Relaxed structures from a DFT study of interstitial N at the 30° Shockley partial in Ge (Fd-3m)

They can include metastable forms and reference structures, such as a clean host or a free molecule. Learned potentials proposed many of the starting structures, and made any amorphous part.

The defect in the perfect supercell (Ge576N, charge +1), relaxed in r2SCAN:
577
Lattice="20.8635 -19.6703 0 20.8635 19.6703 0 0 0 16.0607" pbc="T T T"
Ge 20.873 -17.198 0.007
Ge 23.188 -16.385 0.003
Ge 16.227 -13.926 0.007
Ge 23.179 -13.928 -0.001
Ge 18.545 -13.109 0.003
Ge 11.59 -10.655 0.005
Ge 18.541 -10.651 0
Ge 13.907 -9.834 0.003
Ge 13.908 -7.375 0.001
Ge 9.276 -6.556 0.003
Ge 16.224 -6.554 -0.002
Ge 30.132 -6.546 0.006
Ge 9.277 -4.098 0.002
Ge 23.179 -4.097 -0.001
Ge 30.135 -4.088 0.01
Ge 37.168 -4.045 0.049
Ge 4.647 -3.276 0.006
Ge 11.594 -3.276 -0.001
Ge 25.497 -3.278 0.004
Ge 4.643 -0.817 0.004
Ge 25.5 -0.82 0.004
Ge 32.453 -0.771 0.049
Ge 39.437 -0.79 0.021
Ge 0.023 0.018 0.012
Ge 6.961 0.003 0
Ge 27.819 -0.002 0.01
Ge 34.783 0.017 0.029
Ge 27.82 2.456 0.008
Ge 34.777 2.472 0.018
Ge 23.183 3.28 0.001
Ge 30.139 3.271 0.013
Ge 37.096 3.287 0.012
Ge 23.184 5.738 0
Ge 30.139 5.731 0.008
Ge 25.502 6.556 0.004
Ge 32.454 6.556 0.009
Ge 25.503 9.014 0.003
Ge 27.821 9.834 0.005
Ge 20.873 12.298 0.006
Ge 27.823 12.292 0.005
Ge 23.191 13.117 0.005
Ge 16.341 13.175 0.037
Ge 23.193 15.575 0.009
Ge 18.607 16.43 0.033
Ge 32.429 -3.214 0.125
Ge 13.969 12.628 0.086
Ge 15.028 9.126 1.913
Ge 19.709 -16.385 2.015
Ge 19.703 -13.928 2.011
Ge 26.657 -13.931 2.002
Ge 15.068 -13.109 2.015
Ge 22.02 -13.11 2.007
Ge 15.066 -10.651 2.011
Ge 22.015 -10.652 2.005
Ge 28.97 -10.653 1.996
Ge 10.432 -9.836 2.013
Ge 17.383 -9.831 2.008
Ge 24.332 -9.834 2.002
Ge 31.287 -9.831 1.988
Ge 10.433 -7.377 2.011
Ge 17.382 -7.373 2.006
Ge 24.332 -7.376 2.001
Ge 31.295 -7.375 2.005
Ge 12.749 -6.555 2.008
Ge 19.699 -6.553 2.004
Ge 26.65 -6.555 2
Ge 5.804 -4.098 2.014
Ge 12.752 -4.097 2.006
Ge 19.703 -4.095 2.003
Ge 26.656 -4.097 2.012
Ge 8.12 -3.276 2.01
Ge 15.069 -3.275 2.004
Ge 22.021 -3.275 2.006
Ge 28.975 -3.277 2.023
Ge 35.947 -3.257 2.04
Ge 1.174 -0.811 2.019
Ge 8.119 -0.817 2.007
Ge 15.07 -0.816 2.001
Ge 22.023 -0.817 2.006
Ge 28.979 -0.817 2.02
Ge 35.943 -0.802 2.034
Ge 3.489 0.006 2.014
Ge 10.436 0.005 2.003
Ge 17.386 0.007 2
Ge 24.341 0.001 2.011
Ge 38.262 0.013 2.026
Ge 3.482 2.464 2.01
Ge 10.435 2.466 1.999
Ge 17.386 2.468 1.993
Ge 24.343 2.459 2.009
Ge 31.293 2.476 2.034
Ge 38.254 2.47 2.02
Ge 5.799 3.282 2.005
Ge 12.752 3.292 1.992
Ge 19.705 3.284 2.002
Ge 26.661 3.277 2.015
Ge 33.614 3.286 2.025
Ge 19.706 5.742 1.999
Ge 26.661 5.735 2.013
Ge 33.614 5.743 2.018
Ge 12.748 5.756 1.984
Ge 8.111 6.559 1.998
Ge 15.046 6.631 1.953
Ge 22.025 6.559 2.006
Ge 28.979 6.552 2.016
Ge 22.026 9.017 2.006
Ge 28.98 9.012 2.013
Ge 24.345 9.835 2.011
Ge 17.381 9.855 1.991
Ge 17.436 12.307 2.043
Ge 24.349 12.294 2.013
Ge 19.744 13.129 2.026
Ge 26.666 13.112 2.013
Ge 19.74 15.586 2.036
Ge 22.051 16.402 2.025
Ge 33.586 -6.496 2.101
Ge 33.613 -4.046 2.103
Ge 31.289 0.025 2.054
Ge 20.867 -17.207 4.021
Ge 23.184 -16.389 4.017
Ge 16.226 -13.928 4.023
Ge 23.179 -13.931 4.014
Ge 18.543 -13.109 4.019
Ge 25.497 -13.112 4.009
Ge 11.59 -10.654 4.021
Ge 18.54 -10.651 4.016
Ge 25.492 -10.654 4.007
Ge 13.907 -9.833 4.019
Ge 20.857 -9.832 4.012
Ge 27.81 -9.833 4.003
Ge 13.906 -7.375 4.016
Ge 20.856 -7.373 4.011
Ge 27.808 -7.375 4.006
Ge 9.276 -6.557 4.019
Ge 16.223 -6.554 4.012
Ge 23.173 -6.554 4.008
Ge 30.124 -6.548 4.005
Ge 9.277 -4.098 4.017
Ge 16.227 -4.095 4.011
Ge 23.179 -4.096 4.014
Ge 30.139 -4.09 4.032
Ge 37.105 -4.086 4.04
Ge 4.652 -3.276 4.024
Ge 11.594 -3.276 4.013
Ge 18.545 -3.274 4.01
Ge 25.497 -3.276 4.02
Ge 4.645 -0.817 4.02
Ge 11.594 -0.817 4.01
Ge 18.547 -0.816 4.006
Ge 25.5 -0.818 4.021
Ge 39.419 -0.812 4.031
Ge 0.009 0.006 4.025
Ge 6.961 0.002 4.016
Ge 13.911 0.007 4.006
Ge 20.865 0.004 4.013
Ge 27.818 -0.001 4.028
Ge 34.777 0.012 4.041
Ge 6.958 2.461 4.012
Ge 13.909 2.467 3.999
Ge 20.866 2.462 4.01
Ge 27.819 2.458 4.026
Ge 34.775 2.468 4.032
Ge 9.275 3.281 4.008
Ge 16.22 3.306 3.986
Ge 23.185 3.279 4.017
Ge 30.134 3.286 4.041
Ge 37.093 3.285 4.027
Ge 9.272 5.739 4.003
Ge 23.185 5.737 4.014
Ge 30.135 5.741 4.03
Ge 16.215 5.776 3.968
Ge 11.589 6.562 3.996
Ge 18.543 6.565 4.002
Ge 25.503 6.554 4.021
Ge 32.454 6.559 4.026
Ge 11.59 9.02 3.992
Ge 18.541 9.021 4.001
Ge 25.504 9.013 4.019
Ge 13.905 9.849 3.98
Ge 20.864 9.839 4.01
Ge 27.822 9.829 4.023
Ge 13.924 12.302 4.036
Ge 20.889 12.296 4.029
Ge 27.823 12.289 4.021
Ge 16.241 13.127 4.029
Ge 23.202 13.116 4.026
Ge 23.201 15.575 4.03
Ge 18.561 16.401 4.034
Ge 32.448 -3.244 4.093
Ge 32.454 -0.794 4.059
Ge 19.706 -16.389 6.029
Ge 19.701 -13.931 6.025
Ge 26.655 -13.935 6.016
Ge 15.066 -13.111 6.03
Ge 22.018 -13.112 6.021
Ge 15.064 -10.653 6.026
Ge 22.014 -10.654 6.018
Ge 28.969 -10.658 6.007
Ge 10.432 -9.836 6.03
Ge 17.38 -9.832 6.022
Ge 24.331 -9.835 6.013
Ge 31.287 -9.838 5.998
Ge 10.433 -7.377 6.027
Ge 17.378 -7.374 6.019
Ge 24.328 -7.377 6.014
Ge 31.29 -7.38 6.002
Ge 12.75 -6.556 6.024
Ge 19.694 -6.552 6.016
Ge 26.644 -6.555 6.01
Ge 33.604 -6.546 6.009
Ge 5.806 -4.1 6.03
Ge 12.752 -4.097 6.021
Ge 19.702 -4.093 6.02
Ge 26.655 -4.097 6.028
Ge 8.121 -3.279 6.026
Ge 15.069 -3.275 6.018
Ge 22.022 -3.274 6.022
Ge 28.973 -3.276 6.037
Ge 35.938 -3.271 6.046
Ge 1.166 -0.818 6.031
Ge 8.118 -0.82 6.022
Ge 15.069 -0.816 6.013
Ge 22.023 -0.816 6.022
Ge 28.978 -0.819 6.038
Ge 35.937 -0.814 6.045
Ge 3.483 0.001 6.027
Ge 10.435 0 6.018
Ge 17.385 0.009 6.007
Ge 24.343 0.001 6.029
Ge 38.255 0.005 6.037
Ge 3.478 2.459 6.024
Ge 10.433 2.458 6.014
Ge 17.385 2.469 5.995
Ge 24.343 2.459 6.027
Ge 31.296 2.463 6.05
Ge 38.252 2.462 6.033
Ge 5.796 3.278 6.019
Ge 12.75 3.278 6.009
Ge 19.704 3.282 6.014
Ge 26.662 3.274 6.035
Ge 33.614 3.281 6.041
Ge 12.75 5.735 6
Ge 19.705 5.74 6.011
Ge 26.661 5.733 6.031
Ge 33.613 5.739 6.034
Ge 28.98 6.549 6.042
Ge 8.109 6.555 6.01
Ge 15.068 6.553 5.994
Ge 22.024 6.558 6.019
Ge 15.075 9.008 5.977
Ge 22.024 9.015 6.018
Ge 28.98 9.009 6.034
Ge 17.39 9.837 6.012
Ge 24.344 9.834 6.025
Ge 17.401 12.295 6.029
Ge 24.353 12.292 6.032
Ge 19.718 13.117 6.029
Ge 26.668 13.112 6.03
Ge 19.716 15.575 6.038
Ge 22.034 16.395 6.033
Ge 33.62 -4.091 6.076
Ge 31.293 0.008 6.065
Ge 20.863 -17.212 8.036
Ge 23.18 -16.393 8.031
Ge 16.224 -13.933 8.037
Ge 23.175 -13.935 8.027
Ge 18.541 -13.113 8.032
Ge 25.492 -13.117 8.022
Ge 11.59 -10.656 8.038
Ge 18.537 -10.655 8.029
Ge 25.486 -10.659 8.019
Ge 13.906 -9.834 8.034
Ge 20.852 -9.834 8.024
Ge 27.802 -9.841 8.011
Ge 13.907 -7.375 8.032
Ge 20.846 -7.375 8.022
Ge 27.797 -7.383 8.013
Ge 9.277 -6.558 8.035
Ge 16.224 -6.553 8.029
Ge 23.159 -6.554 8.015
Ge 30.114 -6.56 8
Ge 9.278 -4.099 8.033
Ge 16.226 -4.094 8.027
Ge 23.18 -4.096 8.031
Ge 30.136 -4.103 8.042
Ge 37.1 -4.098 8.046
Ge 4.644 -3.28 8.036
Ge 11.594 -3.279 8.029
Ge 18.542 -3.27 8.025
Ge 25.501 -3.278 8.038
Ge 4.641 -0.822 8.033
Ge 11.594 -0.821 8.025
Ge 18.542 -0.809 8.022
Ge 25.502 -0.82 8.039
Ge 39.414 -0.819 8.043
Ge 0.004 0.001 8.039
Ge 6.958 -0.002 8.029
Ge 13.911 -0.002 8.022
Ge 20.862 0.004 8.028
Ge 27.824 -0.006 8.05
Ge 6.954 2.455 8.026
Ge 13.911 2.455 8.015
Ge 20.862 2.462 8.025
Ge 27.822 2.452 8.045
Ge 34.773 2.457 8.047
Ge 9.271 3.273 8.021
Ge 16.231 3.266 8.01
Ge 23.181 3.28 8.032
Ge 37.09 3.279 8.041
Ge 9.268 5.73 8.015
Ge 16.238 5.718 7.993
Ge 23.181 5.738 8.03
Ge 11.587 6.545 8.007
Ge 18.548 6.556 8.02
Ge 25.5 6.555 8.036
Ge 32.454 6.554 8.042
Ge 11.588 9.002 7.996
Ge 18.552 9.015 8.018
Ge 25.501 9.013 8.034
Ge 13.908 9.816 7.979
Ge 20.869 9.835 8.027
Ge 27.819 9.834 8.038
Ge 13.924 12.272 7.964
Ge 20.871 12.293 8.036
Ge 27.824 12.292 8.038
Ge 16.234 13.115 8.031
Ge 23.189 13.113 8.037
Ge 23.19 15.572 8.039
Ge 18.554 16.393 8.045
Ge 32.455 -3.287 8.085
Ge 32.459 -0.829 8.068
Ge 34.775 -0.002 8.053
Ge 30.145 3.257 8.068
Ge 30.141 5.722 8.053
Ge 33.585 -6.58 9.919
Ge 19.703 -16.394 10.043
Ge 19.697 -13.935 10.039
Ge 26.648 -13.942 10.029
Ge 15.065 -13.115 10.045
Ge 22.014 -13.116 10.034
Ge 15.064 -10.656 10.041
Ge 22.006 -10.658 10.031
Ge 28.954 -10.67 10.016
Ge 10.432 -9.835 10.044
Ge 17.381 -9.834 10.038
Ge 24.321 -9.84 10.024
Ge 10.434 -7.377 10.043
Ge 17.381 -7.374 10.036
Ge 24.304 -7.382 10.02
Ge 31.269 -7.407 9.994
Ge 12.75 -6.555 10.04
Ge 19.697 -6.552 10.033
Ge 26.612 -6.559 10.004
Ge 5.801 -4.1 10.043
Ge 12.752 -4.097 10.038
Ge 19.7 -4.092 10.034
Ge 26.662 -4.103 10.047
Ge 8.118 -3.281 10.04
Ge 15.069 -3.275 10.036
Ge 22.019 -3.275 10.037
Ge 1.163 -0.821 10.045
Ge 8.116 -0.823 10.037
Ge 15.069 -0.816 10.032
Ge 22.021 -0.817 10.037
Ge 3.481 -0.003 10.041
Ge 10.433 -0.005 10.033
Ge 17.385 0.006 10.033
Ge 24.34 0.001 10.043
Ge 3.475 2.455 10.038
Ge 10.43 2.451 10.027
Ge 17.386 2.465 10.029
Ge 24.34 2.459 10.041
Ge 38.249 2.457 10.048
Ge 5.792 3.272 10.033
Ge 12.749 3.266 10.023
Ge 19.704 3.281 10.034
Ge 26.659 3.276 10.048
Ge 12.749 5.721 10.011
Ge 19.706 5.739 10.031
Ge 26.66 5.734 10.045
Ge 33.612 5.732 10.049
Ge 8.103 6.543 10.022
Ge 15.075 6.514 9.998
Ge 22.024 6.558 10.038
Ge 15.093 8.958 9.955
Ge 22.025 9.016 10.037
Ge 28.978 9.013 10.045
Ge 10.41 9.809 9.996
Ge 17.392 9.83 10.026
Ge 24.344 9.834 10.042
Ge 17.39 12.291 10.041
Ge 24.347 12.292 10.044
Ge 19.71 13.114 10.043
Ge 26.664 13.112 10.043
Ge 19.713 15.572 10.05
Ge 22.031 16.392 10.046
Ge 33.627 -4.131 10.086
Ge 28.991 -3.293 10.06
Ge 35.936 -3.283 10.053
Ge 28.987 -0.834 10.059
Ge 35.935 -0.824 10.059
Ge 31.322 -0.063 10.106
Ge 38.253 -0.002 10.051
Ge 31.31 2.416 10.079
Ge 33.614 3.271 10.055
Ge 28.977 6.554 10.05
Ge 13.984 12.157 11.8
Ge 23.179 -16.397 12.046
Ge 23.17 -13.94 12.042
Ge 18.541 -13.114 12.047
Ge 25.485 -13.126 12.036
Ge 18.538 -10.655 12.045
Ge 25.469 -10.67 12.031
Ge 27.781 -9.858 12.019
Ge 13.907 -9.834 12.049
Ge 20.855 -9.834 12.041
Ge 13.908 -7.376 12.047
Ge 20.853 -7.375 12.041
Ge 27.731 -7.402 12.008
Ge 9.275 -6.556 12.049
Ge 16.224 -6.554 12.044
Ge 23.171 -6.556 12.04
Ge 30.027 -6.581 11.95
Ge 9.277 -4.098 12.048
Ge 16.227 -4.095 12.043
Ge 23.177 -4.097 12.044
Ge 11.594 -3.277 12.045
Ge 18.543 -3.274 12.043
Ge 25.496 -3.279 12.048
Ge 4.639 -0.822 12.048
Ge 11.593 -0.819 12.042
Ge 18.544 -0.815 12.041
Ge 6.957 -0.005 12.044
Ge 13.91 0.002 12.04
Ge 20.863 0.004 12.044
Ge 6.95 2.451 12.041
Ge 13.909 2.461 12.036
Ge 20.863 2.462 12.043
Ge 9.268 3.265 12.035
Ge 16.225 3.287 12.038
Ge 23.181 3.28 12.048
Ge 9.258 5.72 12.028
Ge 16.225 5.748 12.033
Ge 23.183 5.738 12.046
Ge 11.58 6.524 12.019
Ge 18.546 6.559 12.039
Ge 11.567 8.978 11.995
Ge 18.549 9.017 12.037
Ge 25.502 9.014 12.05
Ge 13.913 9.715 11.952
Ge 20.867 9.838 12.045
Ge 20.871 12.296 12.049
Ge 20.862 -17.213 12.05
Ge 16.223 -13.937 12.052
Ge 11.59 -10.656 12.051
Ge 30.15 -4.132 12.075
Ge 37.097 -4.09 12.06
Ge 4.644 -3.28 12.05
Ge 32.492 -0.937 12.127
Ge 25.5 -0.82 12.05
Ge 39.414 -0.818 12.058
Ge 0.005 -0.001 12.053
Ge 27.82 -0.005 12.058
Ge 34.778 -0.016 12.072
Ge 34.769 2.449 12.062
Ge 27.82 2.454 12.055
Ge 30.138 3.271 12.062
Ge 37.089 3.273 12.056
Ge 30.138 5.732 12.056
Ge 25.501 6.556 12.051
Ge 32.454 6.555 12.055
Ge 27.82 9.834 12.052
Ge 27.822 12.293 12.051
Ge 16.24 13.122 12.059
Ge 23.189 13.115 12.051
Ge 23.19 15.572 12.053
Ge 18.558 16.392 12.061
Ge 32.531 -3.463 12.198
Ge 33.328 -6.961 13.56
Ge 26.633 -13.955 14.045
Ge 22.014 -10.652 14.049
Ge 28.904 -10.711 14.03
Ge 24.33 -9.835 14.045
Ge 31.037 -7.505 13.982
Ge 24.328 -7.378 14.049
Ge 19.698 -6.554 14.05
Ge 26.644 -6.557 14.046
Ge 15.069 -0.816 14.048
Ge 10.434 0.001 14.05
Ge 17.385 0.007 14.048
Ge 10.432 2.461 14.046
Ge 17.385 2.467 14.045
Ge 5.787 3.262 14.049
Ge 12.749 3.282 14.043
Ge 19.704 3.283 14.049
Ge 12.747 5.742 14.036
Ge 19.705 5.741 14.048
Ge 8.086 6.514 14.038
Ge 15.057 6.58 14.039
Ge 15.056 9.051 14.021
Ge 10.358 9.721 14.005
Ge 17.386 9.84 14.042
Ge 19.715 -16.38 14.059
Ge 19.705 -13.925 14.055
Ge 15.067 -13.113 14.059
Ge 22.021 -13.109 14.051
Ge 15.065 -10.654 14.056
Ge 10.432 -9.835 14.058
Ge 17.382 -9.833 14.053
Ge 10.433 -7.377 14.056
Ge 17.382 -7.375 14.052
Ge 12.75 -6.555 14.054
Ge 5.802 -4.098 14.058
Ge 12.752 -4.096 14.053
Ge 19.702 -4.095 14.05
Ge 26.654 -4.1 14.056
Ge 8.119 -3.278 14.055
Ge 15.068 -3.275 14.05
Ge 22.02 -3.276 14.052
Ge 28.974 -3.284 14.061
Ge 36.042 -3.214 14.098
Ge 1.164 -0.819 14.062
Ge 8.117 -0.819 14.053
Ge 22.022 -0.817 14.052
Ge 28.981 -0.825 14.066
Ge 35.966 -0.771 14.081
Ge 3.481 -0.004 14.057
Ge 24.34 0.001 14.057
Ge 31.303 -0.016 14.078
Ge 38.282 0.027 14.072
Ge 31.302 2.448 14.065
Ge 3.471 2.451 14.054
Ge 24.342 2.459 14.056
Ge 38.263 2.478 14.065
Ge 26.66 3.276 14.061
Ge 33.615 3.277 14.067
Ge 26.661 5.735 14.058
Ge 33.613 5.737 14.062
Ge 22.024 6.559 14.053
Ge 28.979 6.553 14.062
Ge 22.025 9.017 14.053
Ge 28.979 9.012 14.059
Ge 24.344 9.836 14.056
Ge 17.398 12.296 14.063
Ge 24.347 12.294 14.058
Ge 19.716 13.122 14.057
Ge 26.665 13.114 14.058
Ge 19.718 15.58 14.07
Ge 22.035 16.394 14.061
Ge 33.788 -4.094 14.367
N 34.069 -5.911 14.83
Ge 13.846 10.045 15.936
Ge 13.91 2.464 16.05
Ge 16.224 3.292 16.049
Ge 9.273 5.748 16.049
Ge 16.223 5.756 16.041
Ge 11.593 6.582 16.037
Ge 11.58 9.053 16.026
Ge 25.496 -13.113 16.056
Ge 25.487 -10.654 16.054
Ge 20.857 -9.832 16.058
Ge 27.805 -9.839 16.051
Ge 20.856 -7.374 16.057
Ge 27.81 -7.378 16.051
Ge 23.172 -6.555 16.056
Ge 16.227 -4.096 16.058
Ge 18.544 -3.274 16.057
Ge 11.594 -0.817 16.057
Ge 18.545 -0.815 16.055
Ge 13.91 0.004 16.055
Ge 20.863 0.003 16.059
Ge 6.958 2.462 16.058
Ge 20.865 2.462 16.057
Ge 9.277 3.286 16.053
Ge 18.544 6.565 16.052
Ge 18.546 9.024 16.053
Ge 20.867 9.839 16.059
